Relaxed structures: R-3m LiRhO2(0001) on I41/amd TaBO4(100)

4 cells of LiRhO2(0001) on 1 of TaBO4(100), with [10-10] along [001]; the film is strained by +4.4% and +2.2% in the plane and −3.0% along its normal. The learned potential PET-MAD placed the film on the substrate, for up to three pairs of terminations. DFT then relaxed up to 6 Å on each side of the interface, with the rest of the substrate held and the rest of the film rigid, and the same atoms of each slab alone.

The interface (12 B, 16 Li, 80 O, 16 Rh and 12 Ta atoms), relaxed in r2SCAN+rVV10:
136
Lattice="5.4864 0 0 0 6.2031 0 0 0 50.4" pbc="T T F"
O 5.196 0 6.979
O 4.406 3.1 6.978
O 3.119 1.083 7.929
O 0.998 2.015 7.927
B 5.465 3.099 7.935
O 0.997 4.185 7.925
O 3.12 5.117 7.928
B 4.138 6.201 7.937
Ta 2.833 3.101 8.11
Ta 1.284 6.201 8.111
O 4.577 3.1 9.211
O 5.026 6.202 9.21
O 2.346 3.103 10.063
O 1.769 6.202 10.063
Ta 5.477 0 11.179
O 3.693 1.11 11.187
O 0.422 1.991 11.189
B 1.377 3.101 11.183
Ta 4.126 3.101 11.178
O 0.422 4.211 11.188
O 3.693 5.092 11.187
B 2.739 6.202 11.183
O 1.782 0 12.29
O 2.333 3.102 12.29
O 5.076 0 13.171
O 4.526 3.102 13.171
Ta 1.372 0 14.281
B 4.115 0 14.281
O 3.154 1.111 14.281
O 0.961 1.991 14.281
B 0 3.102 14.281
Ta 2.743 3.102 14.281
O 0.961 4.212 14.281
O 3.154 5.093 14.281
O 5.076 0 15.392
O 4.526 3.102 15.392
O 1.782 0 16.273
O 2.333 3.102 16.273
Ta 0 0 17.383
B 2.743 0 17.383
O 3.704 1.111 17.383
O 0.411 1.991 17.383
B 1.372 3.102 17.383
Ta 4.115 3.102 17.383
O 0.411 4.212 17.383
O 3.704 5.093 17.383
O 1.782 0 18.494
O 2.333 3.102 18.494
O 5.076 0 19.374
O 4.526 3.102 19.374
Ta 1.383 0 20.483
B 4.117 0 20.48
O 3.164 1.11 20.485
O 0.951 1.99 20.482
B 0.001 3.101 20.475
Ta 2.733 3.101 20.477
O 0.951 4.213 20.482
O 3.164 5.092 20.486
O 5.093 0 21.613
O 4.508 3.101 21.603
O 2.295 3.101 22.455
O 1.829 6.202 22.471
Ta 4.067 3.1 23.552
Ta 0.057 6.202 23.573
O 3.74 1.088 23.734
O 0.373 2.011 23.69
B 1.385 3.1 23.658
O 0.373 4.19 23.69
O 3.74 5.112 23.733
B 2.721 6.202 23.675
O 2.386 3.1 24.675
O 1.716 6.201 24.698
Li 2.334 1.52 25.989
Li 2.332 4.677 25.988
O 3.443 6.191 27.036
O 0.751 1.538 27.094
O 3.48 3.088 27.067
O 0.751 4.641 27.094
Rh 4.408 1.538 28.039
Rh 4.408 4.64 28.038
Rh 1.656 3.09 28.072
Rh 1.649 6.191 28.08
O 2.606 1.539 29.083
O 5.319 3.09 29.073
O 2.606 4.64 29.082
O 5.312 6.19 29.079
Li 0.715 1.537 30.324
Li 3.466 3.091 30.305
Li 0.71 4.646 30.324
Li 3.479 6.192 30.302
O 4.339 1.538 31.563
O 1.595 3.088 31.563
O 4.339 4.639 31.563
O 1.595 6.19 31.563
Rh 2.524 1.538 32.592
Rh 5.267 3.088 32.592
Rh 2.524 4.639 32.592
Rh 5.267 6.19 32.592
O 0.71 1.537 33.623
O 3.453 3.088 33.623
O 0.71 4.639 33.623
O 3.453 6.189 33.623
Li 4.353 1.538 34.85
Li 1.609 3.088 34.85
Li 4.353 4.639 34.85
Li 1.609 6.19 34.85
O 2.51 1.538 36.079
O 5.253 3.088 36.079
O 2.51 4.639 36.079
O 5.253 6.19 36.079
Rh 0.695 1.538 37.108
Rh 3.438 3.088 37.108
Rh 0.695 4.639 37.108
Rh 3.438 6.19 37.108
O 4.367 1.537 38.139
O 1.624 3.088 38.139
O 4.367 4.639 38.139
O 1.624 6.189 38.139
Li 5.264 3.094 39.332
Li 5.264 6.195 39.332
Li 2.508 1.536 39.36
Li 2.508 4.637 39.36
O 0.689 1.537 40.593
O 3.345 3.089 40.562
O 0.689 4.638 40.593
O 3.345 6.191 40.562
Rh 4.329 1.538 41.555
Rh 1.563 3.089 41.647
Rh 4.329 4.64 41.555
Rh 1.563 6.191 41.647
O 5.188 3.088 42.593
O 5.188 6.189 42.593
O 2.57 1.536 42.679
O 2.57 4.638 42.679
Li 3.464 3.089 43.417
Li 3.464 6.19 43.417

The slab of I41/amd TaBO4(100) alone (12 B, 48 O and 12 Ta atoms), relaxed in r2SCAN+rVV10:
72
Lattice="5.4864 0 0 0 6.2031 0 0 0 30.72" pbc="T T F"
O 5.196 0 6.508
O 4.406 3.1 6.506
O 3.119 1.083 7.458
O 0.998 2.015 7.455
B 5.465 3.099 7.464
O 0.997 4.185 7.454
O 3.12 5.117 7.457
B 4.138 6.201 7.465
Ta 2.833 3.101 7.639
Ta 1.284 6.201 7.64
O 4.577 3.1 8.74
O 5.026 6.202 8.739
O 2.346 3.103 9.591
O 1.769 6.202 9.592
Ta 5.477 0 10.707
O 3.693 1.11 10.716
O 0.422 1.991 10.718
B 1.377 3.101 10.712
Ta 4.126 3.101 10.707
O 0.422 4.211 10.717
O 3.693 5.092 10.716
B 2.739 6.202 10.712
O 1.782 0 11.819
O 2.333 3.102 11.819
O 5.076 0 12.7
O 4.526 3.102 12.7
Ta 1.372 0 13.81
B 4.115 0 13.81
O 3.154 1.111 13.81
O 0.961 1.991 13.81
B 0 3.102 13.81
Ta 2.743 3.102 13.81
O 0.961 4.212 13.81
O 3.154 5.093 13.81
O 5.076 0 14.921
O 4.526 3.102 14.921
O 1.782 0 15.801
O 2.333 3.102 15.801
Ta 0 0 16.912
B 2.743 0 16.912
O 3.704 1.111 16.912
O 0.411 1.991 16.912
B 1.372 3.102 16.912
Ta 4.115 3.102 16.912
O 0.411 4.212 16.912
O 3.704 5.093 16.912
O 1.782 0 18.022
O 2.333 3.102 18.022
O 5.076 0 18.903
O 4.526 3.102 18.903
Ta 1.383 0 20.012
B 4.119 0 20.006
O 3.164 1.112 20.008
O 0.95 1.99 20.008
Ta 2.731 3.102 20.012
B 5.483 3.102 20.006
O 0.951 4.213 20.008
O 3.164 5.091 20.008
O 5.097 0 21.13
O 4.505 3.101 21.13
O 1.835 0 21.984
O 2.28 3.101 21.984
Ta 0.078 0 23.084
Ta 4.037 3.101 23.084
B 2.72 -0.001 23.248
B 1.395 3.102 23.248
O 3.746 1.082 23.265
O 0.369 2.02 23.265
O 0.369 4.183 23.265
O 3.746 5.121 23.265
O 1.658 0 24.205
O 2.457 3.101 24.204

The strained slab of R-3m LiRhO2(0001) alone (16 Li, 32 O and 16 Rh atoms), relaxed in r2SCAN+rVV10:
64
Lattice="5.4864 0 0 0 6.2031 0 0 0 30.24" pbc="T T F"
Li 2.527 1.532 6.517
Li 2.528 4.634 6.517
O 3.415 3.083 7.277
O 3.415 6.185 7.277
O 0.784 1.532 7.353
O 0.784 4.634 7.352
Rh 4.417 1.532 8.305
Rh 4.417 4.634 8.305
Rh 1.65 3.083 8.371
Rh 1.65 6.184 8.372
O 5.297 3.083 9.347
O 5.297 6.184 9.347
O 2.625 1.532 9.373
O 2.625 4.633 9.373
Li 0.719 1.541 10.614
Li 3.468 3.089 10.576
Li 0.713 4.643 10.614
Li 3.473 6.191 10.576
O 4.351 1.531 11.833
O 1.608 3.082 11.833
O 4.351 4.632 11.833
O 1.608 6.183 11.833
Rh 2.536 1.531 12.862
Rh 5.28 3.082 12.862
Rh 2.536 4.633 12.862
Rh 5.28 6.183 12.862
O 0.722 1.53 13.892
O 3.466 3.081 13.892
O 0.722 4.632 13.892
O 3.466 6.183 13.892
Li 4.365 1.531 15.12
Li 1.622 3.082 15.12
Li 4.365 4.632 15.12
Li 1.622 6.183 15.12
O 2.522 1.531 16.349
O 5.266 3.082 16.349
O 2.522 4.632 16.349
O 5.266 6.183 16.349
Rh 0.708 1.531 17.378
Rh 3.451 3.082 17.378
Rh 0.708 4.633 17.378
Rh 3.451 6.183 17.378
O 4.38 1.53 18.408
O 1.637 3.081 18.408
O 4.38 4.632 18.408
O 1.637 6.183 18.408
Li 2.521 1.529 19.629
Li 5.277 3.087 19.602
Li 2.521 4.631 19.629
Li 5.277 6.189 19.602
O 3.357 3.082 20.832
O 3.357 6.184 20.832
O 0.702 1.53 20.863
O 0.702 4.632 20.863
Rh 4.342 1.532 21.825
Rh 4.342 4.633 21.825
Rh 1.575 3.082 21.917
Rh 1.575 6.184 21.917
O 2.582 1.53 22.948
O 5.201 3.081 22.863
O 2.582 4.631 22.948
O 5.201 6.183 22.863
Li 3.477 3.082 23.687
Li 3.477 6.184 23.687
